Relaxed structures: NaNbO3/LaAl0.5Sc0.5O3 on BaTiO3(001)

Each layer is strained to the substrate's lattice, and an alloy is one ordered cell. In a superlattice, the layers' middles were held while the interfaces relaxed.

Bulk NaNbO3, strained in its (001) plane, started from a⁻a⁻c⁻ tilts (NaNbO3), relaxed in r2SCAN:
{"group": "Imma", "cell": {"a": 5.649, "b": 7.72, "c": 5.649}, "sites": [["Na", "4e", 0, 0.25, 0.0079], ["Nb", "4b", 0, 0, 0.5], ["O", "4e", 0, 0.25, 0.5698], ["O", "8g", 0.25, 0.0352, 0.25]]}

A superlattice of the two layers (6 Al, 11 La, 13 Na, 13 Nb, 72 O and 5 Sc atoms), relaxed in r2SCAN:
120
Lattice="5.649 0 0 0 5.649 0 0.0318 0 46.3856" pbc="T T T"
O 4.226 1.43 0.321
O 4.246 4.263 0.341
O 0.363 0.061 1.813
La 5.602 2.778 1.883
La 2.818 5.58 1.887
O 2.452 2.881 1.964
O 4.004 1.312 3.549
O 4.337 4.032 3.551
Sc 5.634 0.032 3.843
Al 2.837 2.844 3.855
O 1.31 1.656 4.13
O 1.644 4.371 4.122
O 3.253 2.754 5.706
La 2.796 0.157 5.788
La 0.038 2.991 5.802
O 5.228 5.566 5.881
O 1.212 1.52 7.426
O 1.512 4.443 7.434
Al 0.012 0 7.744
Sc 2.836 2.825 7.744
O 4.16 1.206 8.054
O 4.46 4.129 8.062
O 0.449 0.085 9.591
La 5.632 2.674 9.675
La 2.87 5.499 9.685
O 2.405 2.909 9.769
O 4.042 1.305 11.298
O 4.343 4.03 11.306
Sc 0.017 0 11.616
Al 2.842 2.825 11.616
O 1.341 1.619 11.926
O 1.641 4.344 11.934
La 2.814 0.15 13.547
O 3.279 2.74 13.462
La 0.051 2.975 13.557
O 5.235 5.564 13.641
O 1.21 1.528 15.173
O 1.523 4.446 15.172
Sc 2.849 2.828 15.49
Al 0.019 5.647 15.488
O 4.161 1.194 15.805
O 4.473 4.129 15.804
O 0.454 0.069 17.336
La 5.652 2.683 17.406
O 2.441 2.907 17.501
La 2.894 5.506 17.487
O 4.104 1.363 19.052
O 4.345 4.017 19.11
Sc 0.056 0.01 19.344
Al 2.83 2.803 19.347
O 1.328 1.631 19.606
O 1.588 4.27 19.646
Na 2.826 0.173 21.092
La 0.07 2.992 21.111
O 3.212 2.681 21.322
O 5.274 5.523 21.405
O 1.608 4.321 22.919
O 1.19 1.574 22.988
Nb 2.876 2.945 23.209
Nb 5.605 0.134 23.272
O 4.471 3.949 23.464
O 4.076 1.178 23.566
Na 0.072 2.801 25.207
O 2.47 2.86 25.169
O 0.431 5.561 25.173
Na 2.804 5.565 25.229
O 4.408 1.544 26.799
O 4.124 4.373 26.838
Nb 2.887 2.603 27.079
Nb 5.656 5.423 27.106
O 1.628 1.231 27.33
O 1.252 4.057 27.389
O 5.291 0.084 29.011
Na 0.064 2.628 29.033
O 3.24 2.878 29.007
Na 2.822 5.455 29.025
O 1.443 1.413 30.675
O 1.445 4.237 30.675
Nb 0.032 0 30.946
Nb 2.856 2.825 30.946
O 4.268 1.412 31.217
O 4.269 4.236 31.217
O 0.426 0 32.876
Na 2.9 -0.001 32.876
O 2.463 2.825 32.876
Na 5.637 2.824 32.876
O 4.268 1.412 34.535
O 4.269 4.236 34.535
Nb 0.032 0 34.806
Nb 2.856 2.825 34.806
O 1.443 1.413 35.077
O 1.445 4.237 35.077
Na 2.812 0.001 36.736
O 5.287 0 36.736
Na 0.076 2.825 36.736
O 3.25 2.824 36.736
O 1.298 1.53 38.424
O 1.544 4.36 38.403
Nb 3.025 2.788 38.683
Nb 0.2 5.644 38.685
O 4.1 1.28 38.945
O 4.369 4.086 38.943
O 0.361 0.024 40.614
Na 0.091 2.674 40.577
O 2.456 2.89 40.608
Na 2.911 5.476 40.571
O 4.391 1.576 42.298
O 4.112 4.401 42.322
Nb 2.862 2.638 42.48
Nb 5.64 5.452 42.648
O 1.608 1.282 42.793
O 1.265 4.091 42.818
Na 5.663 2.559 44.423
Na 2.817 5.44 44.418
O 5.358 0.063 44.522
O 3.23 2.922 44.452
O 1.457 1.411 46.211
O 1.429 4.236 46.241
Nb 2.784 2.802 46.293
Al 5.669 5.608 46.353
